Relaxed point defects in AsTe2 (C2)

Each is one defect in a periodic cell, named by the atoms that it adds and removes. Nearby atoms may have rearranged, and its site needn't be the most stable one. Unless it was free, the lattice is the bulk crystal's, which may come from another functional.

One interstitial H atom (As16HTe32, charge +1), loosely relaxed in r2SCAN+rVV10:
49
Lattice="8.6598 -6.4071 -0.1773 0.9763 -6.4071 10.3237 -8.6598 -10.6785 0.1773" pbc="T T T"
As 2.727 -12.845 0.64
As 2.825 -8.44 0.586
Te -1.173 -15.234 0.749
Te -1.237 -10.941 0.689
As 2.853 -4.181 0.673
Te -1.139 -6.986 0.76
Te -1.149 -2.913 0.827
As -5.838 -10.686 0.889
H -0.789 -4.597 0.966
Te 4.584 -10.994 1.464
Te 4.667 -6.705 1.531
Te -3.949 -13.132 1.736
Te -4.016 -8.843 1.704
Te 0.845 -14.613 3.535
Te 0.815 -10.32 3.546
Te 0.834 -6.078 3.539
Te -7.817 -12.479 3.722
Te 3.668 -12.561 4.402
As 7.657 -9.947 4.362
Te 3.665 -8.303 4.389
As -1.008 -16.363 4.507
As -0.996 -12.081 4.532
As -0.991 -7.805 4.541
Te -5.032 -14.613 4.614
Te -5.039 -10.359 4.616
Te 6.074 -12.471 5.729
Te 6.07 -8.209 5.716
As 2.039 -18.482 5.839
As 2.038 -14.204 5.832
As 2.046 -9.945 5.832
As 2.046 -5.672 5.821
Te -2.617 -14.702 5.908
Te -2.613 -10.396 5.913
Te 8.893 -10.342 6.643
Te 0.189 -16.762 6.809
Te 0.215 -12.469 6.826
Te 0.249 -8.189 6.821
Te 4.899 -15.272 8.571
Te 4.884 -11.013 8.621
Te -3.816 -17.468 8.83
Te -3.802 -13.146 8.795
As -2.173 -10.841 9.514
Te 2.072 -17.564 9.561
Te 2.146 -13.133 9.573
As 6.786 -12.634 9.557
Te 2.188 -8.851 9.637
As -1.873 -19.12 9.723
As -1.918 -14.959 9.681
Te -6.516 -15.443 9.788

One interstitial H atom (As16HTe32, charge -1), loosely relaxed in r2SCAN+rVV10:
49
Lattice="8.6598 -6.4071 -0.1773 0.9763 -6.4071 10.3237 -8.6598 -10.6785 0.1773" pbc="T T T"
As 2.8 -8.464 0.541
As 2.954 -12.847 0.637
As 2.849 -4.166 0.6
Te -1.161 -15.25 0.717
Te -1.145 -10.967 0.707
Te -1.123 -6.835 0.749
Te -1.131 -2.429 0.725
As -5.794 -10.438 0.866
Te 4.671 -6.725 1.503
Te 4.672 -10.96 1.554
Te -3.971 -13.081 1.71
Te -4.376 -8.572 2.086
Te 0.8 -14.642 3.536
Te 0.805 -10.385 3.533
Te 0.806 -6.137 3.504
Te -7.824 -12.531 3.756
As 7.609 -9.989 4.328
As -1.006 -16.426 4.44
Te 3.603 -8.252 4.433
Te -5.092 -14.667 4.533
Te 3.568 -12.428 4.49
As -1.02 -12.196 4.465
As -1.02 -7.889 4.482
Te -5.057 -10.463 4.699
Te 6.047 -12.552 5.698
Te 6.039 -8.278 5.707
Te -2.653 -14.745 5.78
As 2.015 -14.232 5.84
As 2.002 -9.987 5.841
As 1.999 -5.705 5.801
As 1.998 -18.574 5.912
Te -2.593 -10.476 5.908
Te 8.795 -10.413 6.621
Te 0.231 -16.743 6.783
Te 0.177 -12.498 6.779
Te 0.167 -8.207 6.803
H -1.069 -14.874 8.373
Te 4.974 -15.319 8.58
Te 4.949 -10.999 8.599
Te -3.659 -17.274 8.842
Te -3.622 -13.142 8.767
Te 2.103 -17.351 9.465
As 6.828 -12.687 9.534
Te 2.165 -8.925 9.54
Te 2.163 -13.097 9.569
As -1.844 -19.039 9.727
Te -6.498 -15.28 9.749
As -1.845 -14.904 9.728
As -1.819 -10.577 9.761
